Relaxed structures from a DFT study of these cases:
- a 2-atom Cu cluster on graphene
- a single Cu adatom on graphene
- a 3-atom Cu cluster on graphene
- a 4-atom Cu cluster on graphene
- a 5-atom Cu cluster on graphene
- a 6-atom Cu cluster on graphene

They can include metastable forms and reference structures, such as a clean host or a free molecule. Learned potentials proposed many of the starting structures, and made any amorphous part.

A slab (C50Cu3, net moment 0.2 μB), relaxed in r2SCAN+rVV10:
53
Lattice="12.2745 0 0 6.1372 10.63 0 0 0 18.5" pbc="T T F"
C 8.576 6.376 1.94
C 7.356 7.088 1.945
C -0.001 0 2.014
C 2.452 0.004 2.039
C 4.913 0.005 2.038
C 7.365 0.001 2.01
C 9.819 -0.001 2.009
C 1.225 0.709 2.028
C 3.682 0.71 2.041
C 6.14 0.71 2.025
C 8.593 0.707 2.019
C 11.046 0.707 2.022
C 1.229 2.125 2.025
C 3.683 2.126 2.024
C 6.138 2.127 2.019
C 8.59 2.122 2.035
C 11.048 2.122 2.039
C 2.456 2.834 2.015
C 4.91 2.835 2.01
C 7.363 2.833 2.018
C 12.278 2.831 2.027
C 7.357 4.25 1.99
C 12.288 4.245 2.013
C 2.458 4.25 1.99
C 4.908 4.251 1.984
C 3.683 4.96 1.976
C 6.133 4.96 1.969
C 8.578 4.96 1.988
C 11.059 4.958 2.021
C 13.508 4.959 1.983
C 3.683 6.377 1.964
C 6.132 6.378 1.953
C 11.061 6.382 1.955
C 13.507 6.378 1.96
C 4.907 7.087 1.96
C 9.816 7.085 1.965
C 12.284 7.09 1.951
C 14.732 7.087 1.962
C 7.358 8.508 1.98
C 9.818 8.514 2.046
C 12.281 8.509 1.978
C 14.731 8.504 1.97
C 17.182 8.504 1.971
C 6.134 9.214 1.986
C 8.581 9.221 2.032
C 11.058 9.221 2.03
C 13.506 9.215 1.983
C 15.957 9.212 1.983
C 9.819 2.823 2.054
C 9.814 4.245 2.059
Cu 10.226 5.155 4.001
Cu 9.901 7.544 4.012
Cu 10.006 6.347 5.942

A slab (C50Cu3), relaxed in PBEsol:
53
Lattice="12.294 0 0 6.147 10.6469 0 0 0 18.5294" pbc="T T F"
C 3.688 4.969 1.814
C 2.458 4.254 1.924
C 4.923 4.261 1.924
C 15.978 6.392 1.925
C 7.378 0.001 2.018
C 9.836 0.002 2.006
C 12.292 0.001 2.017
C 1.228 0.707 2.006
C 3.686 0.703 2.022
C 6.149 0.707 2.035
C 8.606 0.711 2.008
C 11.064 0.71 2.008
C 1.225 2.124 1.983
C 3.682 2.117 2.001
C 6.156 2.123 2.035
C 8.607 2.128 2.006
C 11.062 2.129 2.005
C 2.453 2.824 1.956
C 4.92 2.832 2.031
C 7.381 2.836 2.002
C 9.836 2.839 2.008
C 12.289 2.837 2.002
C 7.383 4.258 1.984
C 9.835 4.257 2.017
C 12.284 4.253 2.034
C 6.163 4.971 1.956
C 8.609 4.969 2.006
C 11.061 4.968 2.034
C 13.516 4.97 2.031
C 6.161 6.389 2.001
C 8.61 6.387 2.017
C 11.063 6.389 2.033
C 13.516 6.4 2.001
C 4.923 7.104 2.031
C 7.384 7.099 2.021
C 9.838 7.099 2.029
C 12.289 7.103 2.022
C 14.742 7.11 1.957
C 7.378 8.519 2.033
C 9.835 8.518 2.03
C 12.293 8.521 2.018
C 14.75 8.524 1.984
C 17.212 8.529 2.034
C 6.148 9.23 2.034
C 8.605 9.225 2.029
C 11.063 9.229 2.029
C 13.521 9.23 2.007
C 15.983 9.233 2.003
C 8.603 10.644 2.018
C 11.065 10.645 2.034
Cu 4.471 3.866 4.022
Cu 14.636 4.833 4.02
Cu 4.245 6.194 4.02

A slab (C50Cu3), relaxed in rev-vdW-DF2:
53
Lattice="12.3195 0 0 6.1598 10.669 0 0 0 18.5679" pbc="T T F"
C 3.696 4.979 1.884
C 7.393 0.001 2.018
C 9.856 0.001 2.015
C 12.318 0 2.018
C 1.231 0.708 2.008
C 3.694 0.706 2.011
C 6.161 0.709 2.027
C 8.623 0.712 2.017
C 11.087 0.711 2.017
C 1.229 2.129 1.994
C 3.692 2.124 1.997
C 6.165 2.129 2.028
C 8.624 2.133 2.015
C 11.086 2.133 2.015
C 2.46 2.833 1.975
C 4.928 2.838 2.027
C 7.395 2.843 2.009
C 9.856 2.845 2.017
C 12.316 2.843 2.009
C 2.464 4.263 1.969
C 4.931 4.27 1.97
C 7.397 4.267 1.994
C 9.856 4.266 2.018
C 12.313 4.265 2.029
C 6.172 4.982 1.976
C 8.626 4.98 2.008
C 11.085 4.979 2.027
C 13.544 4.982 2.028
C 6.17 6.403 1.998
C 8.627 6.401 2.012
C 11.086 6.402 2.023
C 13.545 6.41 1.998
C 16.012 6.403 1.97
C 4.934 7.117 2.027
C 7.397 7.114 2.012
C 9.857 7.113 2.02
C 12.316 7.117 2.012
C 14.774 7.122 1.975
C 7.393 8.537 2.023
C 9.856 8.535 2.02
C 12.318 8.538 2.013
C 14.781 8.54 1.994
C 17.248 8.543 2.028
C 6.161 9.249 2.027
C 8.624 9.245 2.02
C 11.087 9.247 2.02
C 13.55 9.249 2.008
C 16.015 9.25 2.009
C 8.622 10.667 2.012
C 11.088 10.667 2.022
Cu 4.598 3.955 4.231
Cu 14.676 4.707 4.229
Cu 4.127 6.273 4.231

A slab (C50Cu3, net moment 0.2 μB), relaxed in PBEsol:
53
Lattice="12.294 0 0 6.147 10.6469 0 0 0 18.5294" pbc="T T F"
C 11.066 6.388 1.95
C 9.828 0 2.038
C 6.154 0.71 2.039
C 8.603 0.712 2.02
C 6.149 2.131 2.03
C 8.604 2.13 2.007
C 11.058 2.134 2.009
C 13.521 2.144 2.002
C 2.461 2.849 1.998
C 4.921 2.845 2.027
C 7.375 2.84 2.005
C 9.831 2.842 1.989
C 12.29 2.845 1.98
C 4.919 4.263 1.994
C 7.376 4.26 1.98
C 9.834 4.261 1.962
C 12.293 4.262 1.955
C 14.753 4.264 1.97
C 3.689 4.97 1.979
C 6.148 4.969 1.981
C 8.605 4.969 1.96
C 11.063 4.969 1.951
C 13.523 4.971 1.954
C 3.687 6.388 1.981
C 6.146 6.386 1.979
C 8.606 6.386 1.953
C 13.524 6.388 1.96
C 4.917 7.094 1.994
C 7.376 7.093 1.969
C 9.836 7.095 1.953
C 12.295 7.096 1.961
C 14.753 7.097 1.981
C 4.913 8.511 2.027
C 7.375 8.508 1.997
C 9.839 8.512 1.978
C 12.298 8.515 1.988
C 14.754 8.517 2.004
C 8.608 9.213 2
C 11.071 9.223 2.008
C 13.525 9.227 2.007
C 15.98 9.226 2.03
C 13.526 10.645 2.021
C 1.225 0.722 2.072
C 3.703 0.714 2.111
C 11.046 0.717 2.061
C 3.692 2.146 2.052
C 6.143 9.211 2.052
C 8.61 10.636 2.071
C 11.083 10.64 2.063
C 18.426 10.643 2.11
Cu 0.67 0.196 4.061
Cu 3.025 0.463 4.062
Cu 1.85 0.308 6.015

A slab (C50Cu3, net moment 0.2 μB), relaxed in rev-vdW-DF2:
53
Lattice="12.3195 0 0 6.1598 10.669 0 0 0 18.5679" pbc="T T F"
C 9.849 0 2.04
C 1.229 0.721 2.047
C 6.166 0.711 2.04
C 8.622 0.713 2.027
C 3.699 2.148 2.041
C 6.162 2.135 2.034
C 8.622 2.134 2.017
C 11.082 2.138 2.01
C 13.55 2.146 1.991
C 7.39 2.846 2.015
C 9.852 2.848 1.999
C 2.465 2.853 1.993
C 4.931 2.85 2.028
C 12.317 2.85 1.981
C 4.929 4.271 2.003
C 7.391 4.268 1.995
C 9.855 4.269 1.977
C 12.319 4.27 1.967
C 14.784 4.272 1.978
C 3.697 4.981 1.99
C 6.161 4.979 1.994
C 8.623 4.979 1.977
C 11.086 4.98 1.967
C 13.551 4.981 1.968
C 3.695 6.401 1.994
C 6.159 6.4 1.99
C 8.624 6.399 1.967
C 11.089 6.401 1.967
C 13.552 6.401 1.977
C 4.927 7.109 2.003
C 7.391 7.108 1.977
C 9.857 7.11 1.966
C 12.321 7.111 1.977
C 14.784 7.112 1.995
C 4.925 8.53 2.028
C 7.39 8.527 1.993
C 9.858 8.53 1.98
C 12.323 8.533 1.998
C 14.785 8.534 2.015
C 6.157 9.232 2.042
C 8.625 9.234 1.991
C 11.093 9.242 2.009
C 13.553 9.246 2.017
C 16.013 9.245 2.033
C 8.626 10.659 2.047
C 13.553 10.667 2.027
C 3.708 0.715 2.092
C 11.072 0.718 2.055
C 11.103 10.662 2.055
C 18.468 10.665 2.091
Cu 0.64 0.222 4.121
Cu 3.053 0.464 4.12
Cu 1.849 0.323 6.088

A slab (C50Cu4), relaxed in r2SCAN+rVV10:
54
Lattice="12.2745 0 0 6.1372 10.63 0 0 0 18.5" pbc="T T F"
C 2.454 0 2.018
C 7.362 0 1.993
C 9.815 0.002 1.988
C 12.273 0.013 2.014
C 1.228 0.714 2.007
C 3.682 0.708 2.013
C 6.136 0.709 1.997
C 8.591 0.711 1.981
C 11.048 0.714 1.987
C 3.681 2.125 2.006
C 6.135 2.125 1.99
C 8.59 2.126 1.975
C 11.046 2.129 1.981
C 13.501 2.129 2
C 2.456 2.836 2.004
C 4.91 2.834 1.997
C 7.365 2.835 1.979
C 9.82 2.836 1.975
C 12.276 2.837 1.992
C 4.909 4.25 1.993
C 2.454 4.251 2.004
C 7.364 4.25 1.975
C 9.819 4.252 1.978
C 12.274 4.253 1.996
C 3.683 4.958 2.001
C 6.138 4.958 1.982
C 8.594 4.96 1.975
C 11.049 4.961 1.99
C 13.504 4.961 2.006
C 3.681 6.373 2.008
C 6.136 6.373 1.988
C 8.594 6.376 1.981
C 11.048 6.377 1.996
C 13.502 6.378 2.012
C 4.911 7.074 2.015
C 7.37 7.085 1.987
C 9.823 7.086 1.993
C 12.276 7.088 2.006
C 14.73 7.087 2.018
C 7.375 8.497 2.014
C 9.821 8.502 2
C 12.273 8.504 2.004
C 14.725 8.505 2.007
C 8.597 9.211 2.007
C 11.048 9.213 2.004
C 13.5 9.215 2.001
C 15.946 9.22 2.014
C 11.046 10.629 2.006
C 17.177 8.5 2.073
C 6.145 9.217 2.073
Cu 5.522 8.859 4.079
Cu 16.021 7.846 5.3
Cu 7.3 9.88 5.291
Cu 5.525 8.865 6.335

A slab (C50Cu4), relaxed in r2SCAN+rVV10:
54
Lattice="12.2745 0 0 6.1372 10.63 0 0 0 18.5" pbc="T T F"
C 2.456 0.001 2.013
C 4.911 0.001 1.976
C 1.229 0.707 2.031
C 3.682 0.709 2.002
C 6.136 0.708 1.964
C 8.591 0.703 1.957
C 11.046 0.698 2.001
C 1.234 2.123 2.05
C 3.683 2.125 2.011
C 6.135 2.126 1.978
C 8.589 2.12 1.954
C 11.042 2.116 2.018
C 2.456 2.834 2.028
C 4.908 2.834 2.003
C 7.358 2.833 1.98
C 9.81 2.82 1.973
C 7.354 4.247 2.035
C 2.457 4.253 2.011
C 4.908 4.251 2.016
C 9.825 4.25 2.039
C 12.28 4.263 1.99
C 3.681 4.96 2.011
C 6.133 4.959 2.032
C 11.058 4.972 1.975
C 13.506 4.965 1.987
C 3.683 6.378 2.004
C 6.138 6.378 2.037
C 8.592 6.391 2.04
C 11.051 6.384 1.963
C 13.505 6.381 1.97
C 4.911 7.085 2.018
C 7.364 7.09 2.034
C 9.818 7.093 1.987
C 12.277 7.09 1.957
C 14.731 7.087 1.981
C 4.911 8.503 2.007
C 7.366 8.507 2.018
C 9.82 8.507 1.983
C 12.276 8.506 1.958
C 14.73 8.503 1.972
C 6.137 9.212 2.014
C 8.592 9.214 2.006
C 11.047 9.214 1.967
C 13.502 9.212 1.96
C 15.957 9.209 1.985
C 6.138 10.627 2.017
C 13.502 10.629 1.957
C 15.955 10.625 1.978
C 12.277 2.837 2.065
C 8.585 4.965 2.086
Cu 11.407 2.857 4.125
Cu 9.406 4.481 4.054
Cu 10.389 3.744 5.962
Cu 8.504 5.162 6.053

A slab (C50Cu4), relaxed in r2SCAN+rVV10:
54
Lattice="12.2745 0 0 6.1372 10.63 0 0 0 18.5" pbc="T T F"
C 2.449 0.002 1.981
C 4.905 0.015 1.968
C 9.821 0 2.031
C 12.273 0 2.005
C 1.225 0.71 1.979
C 3.679 0.715 1.955
C 6.13 0.72 1.987
C 11.047 0.71 2.014
C 3.681 2.13 1.952
C 6.136 2.132 1.984
C 8.594 2.128 2.029
C 11.047 2.126 2.004
C 13.501 2.127 1.965
C 2.454 2.836 1.954
C 4.909 2.838 1.967
C 7.365 2.836 2.011
C 9.821 2.834 2.015
C 12.275 2.836 1.977
C 2.456 4.252 1.959
C 4.91 4.254 1.98
C 7.364 4.251 2.014
C 9.819 4.251 2.009
C 12.275 4.251 1.968
C 3.683 4.961 1.972
C 6.138 4.961 2.006
C 8.592 4.958 2.022
C 11.047 4.958 1.984
C 13.503 4.96 1.959
C 3.685 6.377 1.985
C 6.139 6.378 2.019
C 8.591 6.374 2.037
C 11.045 6.372 1.986
C 13.506 6.375 1.96
C 4.911 7.086 2.007
C 7.364 7.086 2.038
C 9.819 7.074 2.039
C 12.278 7.081 1.958
C 14.733 7.083 1.979
C 4.91 8.504 2.015
C 7.361 8.505 2.033
C 12.283 8.49 1.973
C 14.737 8.498 2.001
C 6.135 9.214 2.018
C 8.581 9.219 2.036
C 11.052 9.216 2.036
C 13.507 9.203 2.014
C 15.959 9.212 2.017
C 7.364 0.003 2.065
C 8.598 0.713 2.051
C 9.812 8.501 2.085
Cu 10.636 8.982 4.051
Cu 13.015 10.041 4.127
Cu 9.613 8.516 6.05
Cu 11.739 9.548 5.951

A slab (C50Cu4), relaxed in PBEsol:
54
Lattice="12.294 0 0 6.147 10.6469 0 0 0 18.5294" pbc="T T F"
C 12.295 8.52 1.947
C 13.525 9.227 1.947
C 13.523 10.645 1.947
C 2.46 0.001 2.01
C 4.918 0.001 1.965
C 1.231 0.709 2.036
C 3.688 0.71 1.995
C 6.146 0.709 1.955
C 8.605 0.704 1.955
C 11.064 0.698 2.012
C 3.688 2.128 2.007
C 6.144 2.129 1.975
C 8.602 2.123 1.964
C 11.059 2.118 2.047
C 2.461 2.839 2.031
C 4.916 2.839 1.999
C 7.37 2.838 1.989
C 9.825 2.824 2
C 2.461 4.259 2.011
C 4.915 4.257 2.016
C 12.301 4.271 2.009
C 3.687 4.968 2.007
C 6.143 4.967 2.04
C 11.076 4.981 1.995
C 13.528 4.974 1.99
C 3.689 6.388 1.997
C 6.147 6.388 2.04
C 11.068 6.395 1.968
C 13.526 6.392 1.964
C 4.919 7.097 2.013
C 7.376 7.102 2.041
C 9.834 7.105 1.993
C 12.297 7.101 1.951
C 14.755 7.098 1.97
C 4.918 8.516 2.001
C 7.377 8.52 2.018
C 9.835 8.521 1.978
C 14.754 8.516 1.96
C 6.147 9.226 2.012
C 8.605 9.229 2.002
C 11.065 9.229 1.957
C 15.983 9.223 1.976
C 6.148 10.644 2.02
C 15.98 10.641 1.977
C 1.236 2.126 2.064
C 12.297 2.842 2.097
C 7.365 4.253 2.056
C 9.841 4.257 2.072
C 8.599 4.974 2.124
C 8.605 6.402 2.059
Cu 11.43 2.886 4.105
Cu 9.428 4.488 4.059
Cu 10.44 3.764 5.961
Cu 8.547 5.153 6.077

A slab (C50Cu4), relaxed in rev-vdW-DF2:
54
Lattice="12.3195 0 0 6.1598 10.669 0 0 0 18.5679" pbc="T T F"
C 2.464 0 2.018
C 4.928 0.001 1.979
C 1.233 0.71 2.039
C 3.695 0.711 2.007
C 6.159 0.71 1.969
C 8.622 0.706 1.963
C 11.086 0.704 2.009
C 3.695 2.133 2.018
C 6.157 2.133 1.984
C 8.621 2.128 1.965
C 11.082 2.125 2.032
C 2.466 2.845 2.039
C 4.927 2.845 2.009
C 7.386 2.843 1.99
C 9.848 2.83 1.992
C 2.466 4.269 2.021
C 4.926 4.266 2.023
C 7.382 4.262 2.046
C 12.325 4.279 2.005
C 3.695 4.979 2.018
C 6.157 4.978 2.039
C 11.098 4.99 1.988
C 13.556 4.983 1.996
C 3.697 6.401 2.009
C 6.16 6.402 2.041
C 8.623 6.413 2.046
C 11.09 6.408 1.967
C 13.554 6.404 1.975
C 4.929 7.112 2.022
C 7.391 7.116 2.037
C 9.855 7.119 1.99
C 12.323 7.116 1.96
C 14.786 7.113 1.985
C 4.928 8.534 2.01
C 7.392 8.538 2.021
C 9.855 8.538 1.985
C 12.32 8.537 1.96
C 14.784 8.535 1.975
C 6.16 9.246 2.018
C 8.623 9.248 2.009
C 11.088 9.248 1.969
C 13.552 9.246 1.963
C 16.016 9.244 1.988
C 6.16 10.667 2.022
C 13.551 10.667 1.961
C 16.014 10.665 1.981
C 1.237 2.13 2.065
C 12.32 2.847 2.092
C 9.861 4.265 2.063
C 8.618 4.983 2.101
Cu 9.471 4.497 4.104
Cu 11.637 3.029 4.257
Cu 10.49 3.872 6.067
Cu 8.463 5.165 6.102

A slab (C50Cu5, net moment 1 μB), relaxed in r2SCAN+rVV10:
55
Lattice="12.2745 0 0 6.1372 10.63 0 0 0 18.5" pbc="T T F"
C 15.956 6.379 1.949
C 2.454 -0.001 2.021
C 4.909 0 2.016
C 9.819 -0.001 2.008
C 1.228 0.708 2.019
C 3.683 0.709 2.013
C 6.139 0.708 2.012
C 8.593 0.709 2.011
C 11.048 0.709 2.014
C 1.226 2.124 2.012
C 3.682 2.124 1.999
C 6.137 2.125 2.002
C 8.591 2.125 2.01
C 11.046 2.125 2.014
C 2.456 2.833 2.002
C 4.911 2.834 1.99
C 7.366 2.835 2.001
C 9.82 2.835 2.012
C 12.275 2.835 2.008
C 2.454 4.253 1.981
C 4.909 4.252 1.969
C 7.364 4.251 1.991
C 9.819 4.251 2.011
C 12.273 4.251 1.995
C 3.684 4.964 1.951
C 6.139 4.961 1.971
C 8.593 4.961 2.007
C 11.048 4.961 2.008
C 13.501 4.962 1.975
C 6.136 6.378 1.982
C 8.592 6.377 2.014
C 11.046 6.377 2.012
C 13.501 6.378 1.976
C 4.91 7.088 1.964
C 7.366 7.088 2.006
C 9.82 7.088 2.021
C 12.275 7.088 2
C 14.73 7.088 1.961
C 4.908 8.503 1.986
C 7.364 8.504 2.015
C 9.819 8.504 2.023
C 12.274 8.504 2.009
C 14.729 8.503 1.984
C 6.138 9.213 2.008
C 8.593 9.214 2.024
C 11.048 9.214 2.02
C 13.503 9.213 2.003
C 15.958 9.213 1.993
C 6.136 10.629 2.016
C 13.502 10.629 2.011
Cu 2.519 4.129 4.76
Cu 4.867 4.133 4.909
Cu 5.931 6.186 4.93
Cu 13.662 6.13 5.023
Cu 3.665 6.106 5.262

A slab (C50Cu5), relaxed in r2SCAN+rVV10:
55
Lattice="12.2745 0 0 6.1372 10.63 0 0 0 18.5" pbc="T T F"
C 0.003 0.002 1.986
C 2.456 0.004 1.994
C 4.91 0.005 1.984
C 7.367 0.005 1.968
C 9.822 0.003 1.972
C 1.226 0.709 1.987
C 3.68 0.71 1.987
C 6.137 0.71 1.972
C 8.593 0.709 1.964
C 11.047 0.707 1.974
C 1.23 2.125 1.987
C 3.684 2.127 1.987
C 6.137 2.127 1.974
C 8.591 2.126 1.964
C 11.047 2.124 1.973
C 2.454 2.831 1.994
C 4.907 2.833 1.986
C 7.362 2.832 1.972
C 9.818 2.83 1.969
C 12.274 2.83 1.985
C 2.458 4.248 2.009
C 9.817 4.245 1.987
C 12.274 4.244 2.006
C 4.91 4.252 1.996
C 7.362 4.25 1.986
C 11.042 4.944 2.015
C 13.504 4.947 2.03
C 3.683 4.96 2.006
C 6.134 4.96 1.997
C 8.584 4.954 1.997
C 3.69 6.378 2.011
C 6.136 6.377 2.003
C 8.578 6.372 2.026
C 4.912 7.088 2.003
C 7.358 7.087 2.011
C 14.743 7.093 2.026
C 4.914 8.505 1.997
C 7.364 8.505 2.006
C 9.818 8.518 2.029
C 12.28 8.521 2.014
C 14.738 8.511 1.997
C 6.138 9.213 1.996
C 8.589 9.217 2.009
C 11.047 9.221 2.005
C 13.504 9.219 1.986
C 15.959 9.214 1.986
C 11.042 6.369 2.086
C 13.518 6.375 2.057
C 9.804 7.089 2.057
C 12.28 7.096 2.086
Cu 12.956 6.667 4.069
Cu 10.365 6.81 4.07
Cu 11.661 6.745 6.012
Cu 13.945 6.463 6.116
Cu 9.377 7.03 6.115

A slab (C50Cu5), relaxed in r2SCAN+rVV10:
55
Lattice="12.2745 0 0 6.1372 10.63 0 0 0 18.5" pbc="T T F"
C 4.912 0 1.987
C 7.365 0 1.991
C 1.229 0.702 1.99
C 3.683 0.705 1.987
C 6.135 0.707 1.988
C 8.588 0.707 1.991
C 11.043 0.7 1.999
C 1.238 2.114 2.008
C 3.687 2.122 1.995
C 6.137 2.126 1.987
C 8.588 2.126 1.987
C 11.037 2.118 2.02
C 2.46 2.821 2.013
C 4.912 2.835 1.993
C 7.36 2.835 1.984
C 9.808 2.833 1.995
C 12.271 2.821 2.038
C 4.917 4.252 1.998
C 7.364 4.252 1.981
C 9.811 4.253 1.994
C 3.694 4.966 2.019
C 6.139 4.962 1.986
C 8.587 4.962 1.983
C 11.032 4.967 2.024
C 3.69 6.386 1.997
C 6.141 6.38 1.984
C 8.592 6.38 1.986
C 11.044 6.383 2.014
C 13.505 6.395 2.035
C 4.912 7.089 1.984
C 7.365 7.087 1.983
C 9.817 7.088 1.994
C 12.271 7.092 2.019
C 14.733 7.094 2.003
C 4.912 8.507 1.984
C 7.367 8.505 1.982
C 9.821 8.507 1.989
C 12.274 8.507 2.001
C 14.731 8.509 1.992
C 6.138 9.212 1.983
C 8.592 9.211 1.983
C 11.045 9.213 1.992
C 13.501 9.213 1.996
C 15.958 9.213 1.987
C 6.136 10.628 1.989
C 8.596 10.628 1.984
C 15.954 10.629 1.991
C 2.469 4.249 2.05
C 12.263 4.253 2.08
C 13.505 4.971 2.082
Cu 11.992 3.419 4.037
Cu 14.168 4.801 4.055
Cu 13.017 4.186 5.996
Cu 11.124 2.873 6.075
Cu 15.054 5.257 6.107

A slab (C50Cu5, net moment 0.3 μB), relaxed in r2SCAN+rVV10:
55
Lattice="12.2745 0 0 6.1372 10.63 0 0 0 18.5" pbc="T T F"
C 0 0.002 2.029
C 2.455 0 2.018
C 4.911 -0.001 1.975
C 7.366 0 1.966
C 9.82 0.004 1.999
C 1.229 0.707 2.029
C 3.683 0.707 1.996
C 6.139 0.707 1.964
C 8.592 0.71 1.978
C 11.048 0.71 2.019
C 1.226 2.123 2.037
C 3.682 2.122 1.996
C 6.14 2.123 1.958
C 8.594 2.125 1.978
C 11.047 2.127 2.017
C 2.454 2.822 2.041
C 4.913 2.829 1.958
C 7.367 2.831 1.963
C 9.819 2.835 1.996
C 12.273 2.834 2.03
C 4.92 4.24 1.964
C 7.369 4.248 1.973
C 9.818 4.253 1.996
C 12.269 4.252 2.01
C 6.144 4.949 1.982
C 3.686 4.955 2.029
C 8.594 4.961 1.994
C 11.044 4.962 1.996
C 13.489 4.964 2.009
C 8.596 6.379 2.012
C 11.045 6.379 1.984
C 13.494 6.38 1.956
C 15.945 6.385 2.008
C 7.374 7.09 2.041
C 9.821 7.089 1.999
C 12.271 7.088 1.961
C 14.721 7.092 1.962
C 7.368 8.506 2.037
C 9.821 8.505 1.999
C 12.274 8.505 1.961
C 14.727 8.507 1.967
C 17.184 8.52 2.035
C 6.14 9.218 2.035
C 8.594 9.213 2.019
C 11.048 9.213 1.978
C 13.501 9.214 1.961
C 15.955 9.219 2
C 14.721 4.246 2.071
C 6.146 6.373 2.06
C 4.907 7.096 2.058
Cu 3.109 4.952 4.098
Cu 5.214 6.492 4.058
Cu 13.658 5.859 5.397
Cu 5.136 4.734 5.503
Cu 15.843 6.449 5.784

A slab (C50Cu5, net moment 0.2 μB), relaxed in r2SCAN+rVV10:
55
Lattice="12.2745 0 0 6.1372 10.63 0 0 0 18.5" pbc="T T F"
C 2.456 0.004 1.969
C 4.911 0.002 1.972
C 7.365 0 1.989
C 9.819 0.004 1.999
C 12.274 0.005 1.987
C 1.228 0.711 1.974
C 3.684 0.71 1.965
C 6.138 0.708 1.976
C 8.592 0.709 1.992
C 11.046 0.711 1.993
C 1.227 2.127 1.977
C 3.681 2.125 1.965
C 6.137 2.123 1.975
C 8.593 2.124 1.993
C 11.047 2.126 1.993
C 2.454 2.833 1.973
C 4.909 2.831 1.969
C 7.365 2.83 1.988
C 9.82 2.831 2
C 12.274 2.834 1.989
C 4.907 4.245 1.984
C 7.364 4.243 2.006
C 9.822 4.247 2.015
C 14.727 4.25 1.985
C 12.274 4.251 1.998
C 6.134 4.945 2.009
C 8.596 4.948 2.033
C 3.677 4.956 1.993
C 11.049 4.96 2.01
C 13.5 4.96 1.996
C 11.053 6.377 2.01
C 13.499 6.377 2.001
C 15.942 6.372 2.02
C 9.834 7.093 2.021
C 12.277 7.088 2.001
C 14.723 7.087 2.009
C 7.368 8.52 2.008
C 9.826 8.509 1.992
C 12.276 8.504 1.995
C 14.727 8.505 2.008
C 17.181 8.517 2.032
C 6.138 9.222 2.005
C 8.596 9.219 1.983
C 11.05 9.215 1.984
C 13.502 9.213 1.997
C 15.954 9.217 2.013
C 6.131 6.368 2.074
C 8.606 6.375 2.056
C 4.896 7.09 2.053
C 7.37 7.096 2.074
Cu 8.016 6.645 4.067
Cu 5.467 6.861 4.065
Cu 6.742 6.772 6.021
Cu 9.007 6.365 6.111
Cu 4.479 7.19 6.105

A slab (C50Cu5, net moment 0.3 μB), relaxed in r2SCAN+rVV10:
55
Lattice="12.2745 0 0 6.1372 10.63 0 0 0 18.5" pbc="T T F"
C 4.911 -0.001 1.99
C 7.364 0 1.992
C 1.23 0.703 1.992
C 3.684 0.705 1.989
C 6.137 0.708 1.99
C 8.59 0.707 1.991
C 11.045 0.701 1.999
C 1.237 2.114 2.01
C 3.687 2.121 1.996
C 6.137 2.125 1.988
C 8.588 2.125 1.987
C 11.036 2.117 2.016
C 2.461 2.822 2.014
C 4.913 2.834 1.994
C 7.363 2.835 1.984
C 9.81 2.834 1.993
C 12.273 2.822 2.036
C 2.467 4.248 2.048
C 4.917 4.251 1.998
C 7.364 4.251 1.981
C 9.81 4.253 1.992
C 3.695 4.965 2.016
C 6.14 4.962 1.986
C 8.588 4.962 1.983
C 11.033 4.967 2.021
C 3.688 6.384 1.996
C 6.139 6.379 1.984
C 8.591 6.379 1.987
C 11.043 6.383 2.014
C 13.503 6.393 2.032
C 4.913 7.089 1.985
C 7.365 7.088 1.984
C 9.818 7.088 1.996
C 12.272 7.093 2.019
C 14.734 7.094 2.002
C 4.911 8.506 1.984
C 7.366 8.504 1.984
C 9.82 8.505 1.992
C 12.274 8.507 2.003
C 14.73 8.508 1.993
C 6.138 9.212 1.984
C 8.593 9.211 1.985
C 11.046 9.213 1.994
C 13.502 9.214 1.997
C 15.958 9.213 1.987
C 6.137 10.627 1.99
C 8.595 10.627 1.987
C 15.955 10.628 1.991
C 12.262 4.254 2.071
C 13.506 4.971 2.074
Cu 12.011 3.415 4.045
Cu 14.176 4.778 4.061
Cu 13.051 4.144 6.007
Cu 11.121 2.897 6.09
Cu 15.049 5.276 6.118

A slab (C50Cu5, net moment 0.2 μB), relaxed in PBEsol:
55
Lattice="12.294 0 0 6.147 10.6469 0 0 0 18.5294" pbc="T T F"
C 2.46 0.004 1.963
C 4.919 0.002 1.959
C 7.377 0.001 1.975
C 9.835 0.004 1.993
C 12.294 0.005 1.985
C 1.23 0.712 1.966
C 3.69 0.711 1.952
C 6.148 0.709 1.961
C 8.605 0.71 1.98
C 11.063 0.712 1.984
C 3.687 2.128 1.952
C 6.146 2.127 1.966
C 8.607 2.128 1.985
C 11.065 2.129 1.981
C 13.523 2.13 1.962
C 2.458 2.838 1.959
C 4.917 2.835 1.963
C 7.376 2.834 1.986
C 9.836 2.836 1.994
C 12.293 2.839 1.976
C 7.376 4.25 2.024
C 4.914 4.252 1.994
C 9.838 4.254 2.02
C 12.293 4.258 1.987
C 14.75 4.256 1.977
C 3.682 4.963 2.001
C 6.144 4.952 2.038
C 11.066 4.968 2.009
C 13.521 4.968 1.986
C 11.071 6.388 2.013
C 13.521 6.386 1.994
C 15.966 6.381 2.04
C 9.851 7.105 2.041
C 12.297 7.1 1.994
C 14.746 7.099 2.012
C 7.38 8.534 2.037
C 9.842 8.523 2.001
C 12.296 8.518 1.985
C 14.751 8.518 2.007
C 6.148 9.237 2.023
C 8.61 9.234 1.993
C 11.068 9.23 1.976
C 13.524 9.228 1.986
C 15.979 9.233 2.018
C 8.61 4.955 2.059
C 6.14 6.377 2.126
C 8.621 6.385 2.099
C 4.902 7.101 2.097
C 7.383 7.109 2.126
C 17.208 8.531 2.058
Cu 8.023 6.649 4.085
Cu 5.486 6.866 4.084
Cu 6.755 6.77 6.047
Cu 9.014 6.386 6.138
Cu 4.495 7.154 6.134
